Relaxed structures: amorphous As50Te32Se18

A learned potential made each cell by melting and quenching, and DFT then relaxed it at 0 K.

A cell of the glass, with its volume free (50 As, 18 Se and 32 Te atoms), relaxed in r2SCAN+rVV10:
100
Lattice="14.4992 0 0 0 14.4992 0 0 0 14.4992" pbc="T T T"
Se 8.986 11.714 0.122
As 4.26 5.676 0.241
As 2.135 2.789 0.296
Te 5.87 14.129 0.289
As 2.396 11.173 0.599
As 14.045 0.112 0.836
As 7.494 7.178 0.872
Se 13.126 10.771 0.887
As 0.631 9.412 1.143
As 8.955 3.82 1.222
As 2.035 5.121 1.294
As 9.75 9.799 1.386
As 6.941 11.97 1.404
Se 12.867 4.406 1.457
Se 9.512 6.096 1.676
As 0.831 1.763 2.184
As 11.099 2.951 2.263
Te 5.724 5.922 2.436
Se 7.698 9.024 2.413
As 2.802 0.262 2.483
Te 12.044 14.087 2.456
As 1.813 12.498 2.638
Te 13.341 6.603 2.713
As 12.89 11.677 3.107
Te 3.184 4.031 3.442
Te 2.977 8.048 3.458
Te 4.18 11.687 3.49
Se 0.74 9.362 3.564
Te 8 13.086 3.589
Te 5.99 0.614 3.706
Te 10.486 10.72 3.756
Te 7.156 2.879 4.708
As 14.439 5.262 4.663
Te 11.008 3.576 4.807
As 3.046 0.561 4.994
As 2.305 5.982 4.98
As 9.95 1.129 5.054
Se 11.652 7.262 5.727
Te 0.581 1.219 5.796
Te 8.267 7.475 5.753
As 4.25 12.907 5.787
Te 0.262 12.238 6.123
Se 11.526 14.176 6.18
As 7.16 9.738 6.461
As 1.933 3.315 6.712
As 13.601 6.324 6.761
As 8.423 1.959 6.872
As 0.63 8.304 6.935
Te 13.212 10.104 6.879
As 3.173 11.033 7.158
Te 5.788 5.14 7.337
Se 7.022 0.051 7.371
Te 4.342 7.466 7.547
Te 9.298 10.876 7.535
As 10.129 7.259 7.626
As 3.375 1.791 8.033
Se 10.051 4.906 8.036
As 1.742 12.701 8.25
As 10.804 0.162 8.423
As 6.17 9.03 8.634
As 14.384 0.386 8.866
Se 4.856 11.024 8.924
Te 0.768 4.066 8.987
Te 12.44 2.128 9.063
As 4.938 3.36 9.203
Se 1.144 8.012 9.282
As 11.776 12.54 9.326
As 7.573 14.203 9.73
Te 8.204 5.549 9.825
As 0.385 11.338 9.833
As 1.706 1.773 9.94
As 8.241 11.035 9.917
Te 8.385 2.17 10.218
Se 12.45 6.325 10.286
As 13.455 8.495 10.259
Te 5.106 0.033 10.695
Te 3.414 4.9 10.666
As 13.663 13.339 10.758
As 10.02 12.384 11.074
As 9.005 9.01 11.226
Se 2.096 10.934 11.534
Te 5.97 5.552 11.954
As 5.207 8.074 11.954
Se 10.842 10.321 12.086
Te 9.368 6.029 12.434
Te 11.369 0.29 12.604
As 12.667 5.633 12.597
As 7.635 2.4 12.718
As 14.25 8.645 12.67
As 4.787 12.848 12.696
Te 0.316 2.69 12.843
Se 7.072 9.423 12.771
Te 0.763 6.216 12.861
Te 2.587 14.288 13.035
As 9.739 3.555 13.328
As 1.001 12.201 13.299
Se 12.203 7.781 13.614
Te 8.88 0.397 13.921
Se 3.964 7.992 14.118
As 12.711 1.861 14.226

A cell of the glass, with its volume free (50 As, 18 Se and 32 Te atoms), relaxed in r2SCAN+rVV10:
100
Lattice="14.4948 0 0 0 14.4948 0 0 0 14.4948" pbc="T T T"
As 12.465 13.577 0.189
Te 13.731 9.726 0.332
As 7.851 1.89 0.569
Te 11.702 6.477 0.565
As 8.116 8.366 0.624
As 4.028 12.565 0.819
As 0.567 1.268 1.101
Te 10.239 12.528 1.105
Se 2.889 10.53 1.453
As 9.24 6.374 1.592
Te 2.439 4.978 1.745
Te 6.405 12.029 1.747
As 9.927 1.766 1.898
Te 12.757 4.369 2.029
As 13.253 0.054 2.349
Te 6.237 7.824 2.416
Se 14.433 12.442 2.435
Se 3.315 14.174 2.467
Te 1.32 2.53 3.313
Te 9.542 14.082 3.335
Te 5.653 1.863 3.41
As 9.417 3.563 3.542
Se 7.038 3.979 3.599
Se 9.909 7.627 3.552
Se 1.182 8.694 3.55
As 1.766 12.97 3.995
As 1.013 6.398 4.342
As 13.581 9.592 4.349
Te 3.541 5.775 4.44
Se 8.106 10.694 4.389
As 7.777 8.275 4.496
Se 0.752 0.422 4.937
Te 4.026 10.146 5.242
As 9.58 1.889 5.339
As 6.242 13.18 5.325
Se 11.975 1.957 5.494
As 12.078 4.38 5.582
Se 12.787 7.666 5.615
Te 11.974 12.808 5.884
Te 5.344 1.064 6.05
Te 14.492 11.164 6.292
Se 14.309 4.315 6.51
As 8.319 13.453 6.641
As 0.304 6.73 6.714
As 8.979 11.055 6.658
Se 2.173 9.558 6.892
As 5.05 11.792 6.993
Te 8.751 3.493 7.301
Te 10.075 7.691 7.319
As 6.854 10.245 7.703
As 11.027 4.546 7.846
Te 3.313 6.468 7.763
As 2.077 13.621 8.059
Se 2.139 2.453 8.417
Te 4.952 4.296 8.394
Te 7.602 7.093 8.415
As 12.42 13.28 8.424
As 0.354 0.81 8.682
As 12.408 2.679 8.93
Te 7.347 13.795 9.084
As 3.63 0.738 9.224
As 10.906 11.484 9.237
Te 10.715 0.665 9.253
Se 12.628 9.826 9.433
Te 4.709 8.919 9.597
As 11.253 7.898 9.702
Te 1.648 11.643 9.7
As 7.344 11.292 9.89
As 8.427 5.262 10.15
As 2.403 7.756 10.08
Te 14.114 5.776 10.231
As 6.008 4.84 10.781
As 9.176 8.791 10.835
As 5.014 11.219 10.89
As 0.499 0.816 11.206
Se 6.262 2.475 11.218
Te 12.15 4.07 11.15
Se 2.876 0.711 11.521
Te 14.328 12.805 11.48
As 8.611 2.488 11.671
Te 10.53 12.367 11.727
As 3.308 6.211 11.803
As 9.091 6.685 12.111
As 1.33 4.824 12.333
As 1.851 9.369 12.407
As 14.088 8.291 12.622
Te 10.56 9.817 12.833
Te 6.248 13.95 12.751
Se 5.589 10.219 12.999
As 8.643 0.463 13.187
As 6.928 7.184 13.237
Te 11.864 1.376 13.422
As 8.789 3.831 13.846
As 2.891 7.629 13.845
As 7.296 11.746 13.797
Se 6.642 4.894 14.002
Te 3.207 3.464 14.077
As 0.655 6.503 14.082
As 1.335 11.155 14.194
As 13.664 3.004 14.474

A cell of the glass, with its volume free (50 As, 18 Se and 32 Te atoms), relaxed in r2SCAN+rVV10:
100
Lattice="14.4658 0 0 0 14.4658 0 0 0 14.4658" pbc="T T T"
As 9.605 12.228 0.007
As 3.189 3.642 0.179
As 5.43 2.594 0.289
Te 2.142 6.404 0.839
As 2.425 10.446 0.82
As 14.18 3.72 1.021
Te 12.706 5.944 1.042
Te 0.493 8.651 1.032
As 6.835 10.652 0.954
Te 10.719 8.559 1.241
Se 4.318 0.714 1.381
As 2.143 1.772 1.415
As 8.387 7.236 1.457
Te 1.13 12.524 1.773
As 8.93 13.727 1.973
Se 6.105 4.089 2.126
As 4.95 7.901 2.141
As 5.001 11.764 2.131
Se 11.009 0.3 2.64
As 7.958 2.688 2.832
As 7.143 8.988 2.776
Se 9.878 4.165 2.936
As 3.647 9.875 2.913
As 13.793 3.293 3.445
Se 11.945 11.297 3.383
As 8.561 6.035 3.659
Te 1.948 3.096 3.771
Te 13.581 5.906 3.869
Te 8.665 11.927 3.863
As 14.129 14.236 4.248
As 6.134 12.54 4.252
As 0.995 12.129 4.37
Te 9.942 8.161 4.509
As 13.788 10.301 4.515
As 11.765 13.415 4.527
Te 3.611 0.295 4.926
Se 7.038 2.557 5.073
Se 3.923 5.999 5.115
Te 8.649 0.777 5.905
Te 5.799 10.546 5.921
Se 1.823 8.755 6.158
Te 0.447 4.984 6.484
As 5.9 5.968 6.522
As 2.152 1.705 6.553
Te 14.216 0.539 6.741
Te 11.582 7.459 6.655
Te 11.749 3.39 6.925
As 2.551 6.603 6.969
Te 13.489 11.055 7.069
As 4.925 14.047 7.124
Se 9.598 11.032 7.154
As 10.115 5.407 7.343
As 4.037 11.76 7.488
As 5.378 3.923 7.855
As 0.182 8.849 7.937
As 9.695 1.988 7.966
Se 5.271 7.708 8.052
Se 3.267 0.564 8.541
Se 10.831 14.412 8.54
As 8.889 12.881 8.557
As 8.675 8.063 8.836
As 14.071 5.655 8.946
As 10.537 9.695 8.949
Te 3.117 3.855 9.193
As 6.961 4.711 9.54
As 1.773 9.638 9.699
As 1.232 12.06 9.729
Te 5.37 11.676 9.812
Te 7.072 1.004 9.907
As 14.084 3.386 9.934
Te 10.059 6.063 9.941
As 1.816 6.001 10.147
As 5.547 6.639 10.311
As 13.325 12.115 10.458
Te 11.579 3.105 10.64
Te 9.636 11.524 10.701
As 4.994 14.066 10.896
Te 7.324 8.425 11.042
Te 12.564 7.588 11.13
Se 13.595 14.436 11.052
As 6.307 3.134 11.349
As 0.628 4.559 11.891
As 8.71 2.881 12.013
Te 0.668 8.839 11.959
Te 2.43 12.529 12.031
Te 2.227 2.541 12.459
As 8.568 13.732 12.719
As 3.423 6.661 12.877
Se 4.094 9.008 12.899
Te 10.883 9.082 12.896
As 11.697 4.406 13.046
As 0.37 13.869 13.045
Te 6.094 13.025 13.14
Te 13.385 11.522 13.17
Se 5.478 5.589 13.307
Se 9.333 4.779 13.407
Se 8.651 1.393 13.908
Se 11.713 13.312 14.075
Te 12.34 2.235 14.368
As 5.931 8.563 14.427

A cell of the glass, with its volume free (50 As, 18 Se and 32 Te atoms), relaxed in r2SCAN+rVV10:
100
Lattice="14.4961 0 0 0 14.4961 0 0 0 14.4961" pbc="T T T"
Te 13.885 11.196 0.015
Te 2.432 5.654 0.463
Se 6.806 4.014 0.589
As 0.206 14.275 1.364
As 4.645 8.203 1.5
As 7.988 5.898 1.623
As 8.817 0.432 1.756
Se 11.259 8.821 1.753
Se 10.513 13.164 1.782
Te 2.132 9.043 1.889
As 8.9 9.523 1.969
Te 6.624 13.633 1.981
Se 9.903 4.659 2.351
Te 5.92 10.368 2.548
As 4.232 2.167 2.736
Se 0.885 1.599 2.846
Te 0.626 12.365 3.097
As 11.935 10.617 3.194
As 9.611 11.562 3.334
As 3.172 12.984 3.375
Se 13.712 4.396 3.479
As 3.148 4.257 3.653
Se 5.128 5.657 3.833
As 13.201 6.721 4.09
As 2.746 0.834 4.231
Te 6.361 2.371 4.299
As 8.911 4.469 4.539
As 1.012 7.226 4.93
Te 6.24 9.152 5.083
Te 5.982 14.239 5.065
Te 9.509 6.953 5.179
As 0.303 9.577 5.212
As 3.68 9.731 5.182
Te 10.649 2.798 5.595
Te 12.179 9.472 5.582
Se 3.443 12.085 5.636
As 13.182 3.647 5.686
As 9.508 13.838 5.814
Se 11.948 13.738 5.892
As 3.589 3.657 6.066
As 4.8 5.842 6.233
As 12.622 5.992 6.422
Se 6.824 4.937 7.248
As 7.866 7.11 7.238
Te 8.992 11.672 7.156
As 0.46 6.562 7.261
Te 0.979 0.25 7.486
Te 1.469 4.132 7.52
As 8.63 0.968 7.607
Te 4.985 0.661 7.681
Te 3.271 8.98 7.686
As 12.647 12.331 7.75
Te 0.763 10.266 7.755
Te 10.843 8.804 8.939
As 7.013 14.079 8.941
As 9.423 6.686 9.117
As 10.598 12.291 9.129
As 2.723 13.488 9.087
Te 11.149 4.349 9.2
As 6.219 10.065 9.161
Te 10.529 0.517 9.262
As 13.78 13.928 9.336
Se 5.786 7.733 9.804
Se 13.352 2.787 10.09
As 13.659 7.34 10.347
Se 0.834 12.326 10.306
Te 1.293 8.793 10.609
Te 6.878 1.633 10.666
Se 8.076 10.594 10.657
Te 4.459 11.242 10.783
Se 3.125 0.642 10.886
Se 3.394 5.341 10.966
As 7.846 7.335 10.993
As 7.327 4.939 11.306
As 11.278 4.924 11.74
As 6.671 12.146 11.905
As 12.014 2.481 12.03
As 12.034 8.226 12.05
Te 12.544 10.829 12.097
As 14.435 5.744 12.178
As 1.179 0.362 12.286
As 4.387 3.588 12.297
As 1.099 2.841 12.48
As 2.132 6.774 12.462
Se 9.558 13.673 12.562
As 9.162 4.53 12.889
Te 6.092 0.715 13.176
As 5.803 5.316 13.297
Te 11.793 0.006 13.393
Te 5.051 8.854 13.493
As 8.641 1.067 13.71
Te 9.264 6.885 14.026
As 1.686 10.035 13.969
Te 13.557 7.335 14.054
Te 3.343 12.11 14.099
Te 13.597 2.794 14.159
As 2.857 3.236 14.192
Se 8.788 10.477 14.243
As 6.465 11.046 14.195
As 2.296 14.448 14.488

A cell of the glass, with its volume free (50 As, 18 Se and 32 Te atoms), relaxed in r2SCAN+rVV10:
100
Lattice="14.5195 0 0 0 14.5195 0 0 0 14.5195" pbc="T T T"
Te 10.784 2.38 0.055
Se 6.405 9.025 0.366
As 14.505 9.76 1.011
As 9.114 13.519 1.074
As 14.487 0.568 1.692
Te 3.482 2.161 1.682
As 8.473 8.973 1.653
As 5.345 12.561 1.732
Te 9.417 6.456 1.752
As 12.748 8.198 1.808
As 4.723 10.127 1.761
Te 11.411 12.535 1.904
As 1.485 13.077 1.853
Te 9.151 1.465 2.108
Te 13.505 4.512 2.301
As 0.233 6.862 2.316
As 4.842 6.343 2.533
Te 6.497 4.237 2.82
As 14.386 11.425 2.824
Te 7.713 12.111 2.794
As 1.427 1.8 3.266
Se 3.076 5.332 3.762
As 4.344 3.207 3.941
As 1.672 10.269 4.137
Se 5.568 7.988 4.212
As 10.872 13.641 4.23
Te 2.25 13.998 4.283
Te 6.565 0.761 4.393
As 12.823 0.648 4.495
Te 9.187 6.251 4.472
Se 10.378 9.859 4.498
Te 0.2 8.153 4.731
Se 11.494 2.666 4.784
As 11.285 7.79 5.23
Te 5.313 11.405 5.299
As 8.002 2.446 5.818
Se 13.71 5.04 5.975
As 0.728 11.745 5.961
Te 11.676 11.83 6.001
As 4.895 6.837 6.19
Te 7.511 9.725 6.425
As 5.837 13.699 6.446
As 8.254 13.132 6.579
Se 6.096 3.633 6.799
As 7.034 5.831 6.938
As 12.33 3.296 6.967
Te 13.037 14.336 6.996
Se 2.769 1.423 7.192
Se 10.18 4.359 7.446
As 2.706 12.171 7.5
As 14.442 10 7.643
Te 8.937 0.868 7.736
As 5.343 8.733 7.726
As 13.979 6.629 7.8
Te 10.611 8.203 7.799
As 2.386 9.771 7.983
Se 1.809 6.218 8.25
As 8.092 11.427 8.409
As 0.956 0.847 8.714
As 3.509 3.115 8.819
As 13.857 12.078 8.806
As 5.784 11.946 9.121
As 10.678 5.925 9.218
Te 6.335 6.877 9.31
Se 5.607 2.074 9.514
As 1.541 12.99 9.543
Se 12.987 5.378 9.634
As 11.348 13.541 10.15
As 2.483 9.832 10.45
Se 2.061 2.204 10.529
Se 12.32 11.346 10.509
Te 1.964 7.202 10.616
As 4.581 0.262 10.679
Te 6.922 13.576 10.811
As 13.106 0.634 10.897
Te 5.122 10.043 10.89
Se 11.395 2.31 10.978
Te 7.836 4.292 10.989
Se 3.975 4.733 11.882
Te 8.47 8.401 11.889
As 9.569 1.455 12.394
Te 13.454 8.658 12.37
As 4.862 6.917 12.517
Te 10.205 13.391 12.502
As 5.933 3.666 12.755
As 8.619 5.957 12.928
As 4.417 0.972 13.062
Te 0.344 12.536 13.181
As 13.22 0.08 13.311
Se 3.832 13.075 13.288
Te 0.82 1.583 13.931
As 13.029 10.791 13.869
As 6.132 12.583 13.894
Se 6.612 0.47 13.976
Te 9.869 9.601 13.996
As 6.42 5.733 14.106
As 12.167 7.138 14.121
Te 2.816 7.388 14.11
Te 13.908 5.067 14.158
Te 3.157 10.149 14.17

A cell of the glass, with its volume free (50 As, 18 Se and 32 Te atoms), relaxed in r2SCAN+rVV10:
100
Lattice="14.4547 0 0 0 14.4547 0 0 0 14.4547" pbc="T T T"
Te 13.719 12.953 0.198
As 9.76 11.738 0.453
As 9.286 5.195 0.589
As 12.387 7 0.597
As 8.141 2.981 0.85
As 0.487 2.665 0.893
As 0.234 6.135 0.91
Te 13.027 9.534 0.996
Se 3.939 11.554 0.987
Te 7.183 11.59 1.094
As 3.506 9.446 1.706
As 10.159 1.839 1.886
Se 11.746 3.616 2.305
As 1.973 4.032 2.391
Te 6.045 8.115 2.367
As 4.03 2.593 2.472
Se 5.649 4.41 2.684
As 4.199 6.301 2.877
As 7.155 0.53 3.331
Te 0.963 11.48 3.339
As 8.182 12.707 3.259
Se 12.727 6.685 3.578
Se 12.39 14.052 3.626
As 10.745 5.268 3.782
Te 10.524 10.312 3.788
Se 1.269 1.043 4.069
As 2.982 9.955 4.106
Te 4.1 13.335 4.129
As 9.176 1.732 4.193
As 0.411 3.272 4.157
As 1.87 7.791 4.518
Te 7.599 7.345 4.627
As 12.523 8.842 4.663
Se 6.949 11.363 4.852
As 10.431 14.134 5.062
As 13.956 0.081 5.374
As 3.882 6.585 5.387
As 6.001 0.113 5.498
As 8.779 9.995 5.777
As 0.458 12.248 5.792
As 5.501 8.461 5.857
Te 11.485 4.135 6.035
Te 5.172 2.587 6.102
Se 1.516 4.197 6.101
As 0.844 8.744 6.579
Te 2.89 12.925 6.634
As 11.344 8.115 6.697
Te 8.179 4.849 6.834
As 2.742 2.36 7.093
As 12.03 11.602 7.099
As 11.276 0.837 7.163
As 12.808 6.167 7.19
Te 9.463 11.783 7.71
Te 2.896 9.831 7.768
Te 8.772 0.574 7.933
Se 6.175 8.021 8.131
As 6.163 5.625 8.416
Te 1.857 7.192 8.419
As 12.582 9.486 8.358
As 13.75 2.569 8.533
As 0.108 0.197 8.67
As 12.289 13.563 8.659
Se 5.514 14.016 8.682
Te 6.259 11.53 8.828
Te 8.569 3.13 9.01
As 3.329 3.942 8.951
Se 12.061 6.147 9.448
Te 10.656 8.444 9.878
Se 2.76 12.493 10.034
Te 0.922 3.92 10.11
Te 11.93 2.623 10.391
Te 7.526 6.103 10.643
Te 3.599 2.026 10.758
As 5.777 0.504 10.909
As 0.607 12.106 10.937
As 9.555 10.947 11.018
As 0.7 0.124 11.068
As 7.238 11.812 11.293
As 3.659 7.217 11.419
Te 10.965 13.225 11.441
Te 1.048 7.694 11.563
Se 4.016 9.557 11.748
Te 4.25 13.335 12.339
As 6.647 4.423 12.45
Te 13.026 1.001 12.455
Te 6.507 9.583 12.471
Se 12.319 7.405 12.622
As 8.594 2.789 12.827
As 12.225 9.773 12.935
Se 10.392 4.371 13.059
As 9.723 9.893 13.267
Te 1.337 11.713 13.467
Te 9.249 13.875 13.491
Se 0.134 4.436 13.696
Se 7.356 6.156 13.976
Te 3.684 6.368 13.957
As 1.603 7.92 14.252
Te 5.654 0.445 14.407
Se 2.099 1.183 14.406
As 4.079 2.56 14.426
